Pd4AgGaP (P4/mmm)

This crystal was derived from Pd4CuGaP (P4/mmm; itself a constructed crystal) by replacing Cu by Ag.

Method
Structure relaxed by r2SCAN in our DFT code. Relaxed separately: the hybrid HSE06 (our DFT code), PBEsol (our DFT code) and the machine-learned potential PET-OMat-S.

Computing times, on virtual CPUs of a shared AMD EPYC server
Method | k-points | One run
r2SCAN (our DFT code) | 9×9×5 | 34 s on 1 CPU
r2SCAN (VASP) | 9×9×5 | not given
PBEsol (our DFT code) | 9×9×5 | 25 s on 1 CPU
r2SCAN+D3(BJ) (our DFT code) | 9×9×5 | 23 s on 1 CPU
r2SCAN-L (VASP) | 9×9×5 | not given
HSE06 (our DFT code) | 7×7×4 | 38 s on 4 CPUs
PET-OMat-S | n/a | under 1 s on 1 CPU
One run is the wall time to compute the 7-atom cell from scratch, at fixed geometry with those k-points, plus any analysis of its bands, orbitals and charges, which differs between methods.

The formation energy's elemental references include orthorhombic P. HSE06 tends to make a metal's bands too wide and its moments too large, so a GGA is often nearer to measurement. The density of states is a broadened average over interpolated bands, and can be 20% or more from the value at the Fermi level itself.

Properties
Property | r2SCAN | HSE06 | PBEsol | PET-OMat-S
Formation energy (eV/atom) | −0.455 | −0.578 | −0.482 | −0.449
Volume per atom (Å³) | 15.17 | 15.16 | 14.84 | 15.53
Bulk modulus (GPa) | n/a | n/a | 175 | 144
Density of states at E_F (states/eV per atom) | 0.40 | 0.31 | 0.39 | n/a
Shear modulus (GPa) | n/a | n/a | 55 | 50
Debye temperature from elasticity (K) | n/a | n/a | 318 | 303
Highest phonon at Γ (cm⁻¹) | n/a | 321 | 330 | 321

It has no band gap in r2SCAN. It has none in HSE06 either.

Stability
At 0 K, HSE06 finds no imaginary vibration at the zone centre, though PET-OMat-S finds it unstable, with imaginary vibration in a supercell of 56 atoms (down to 31i cm⁻¹).

Structure
The crystal is tetragonal (P4/mmm). Its primitive cell in POSCAR format:
Pd4AgGaP
1.0
3.9543 0 0
0 3.9543 0
0 0 6.7898
P Ag Ga Pd
1 1 1 4
Direct
0 0 0.5
0 0 0
0.5 0.5 0
0 0.5 0.2916
0 0.5 0.7084
0.5 0 0.2916
0.5 0 0.7084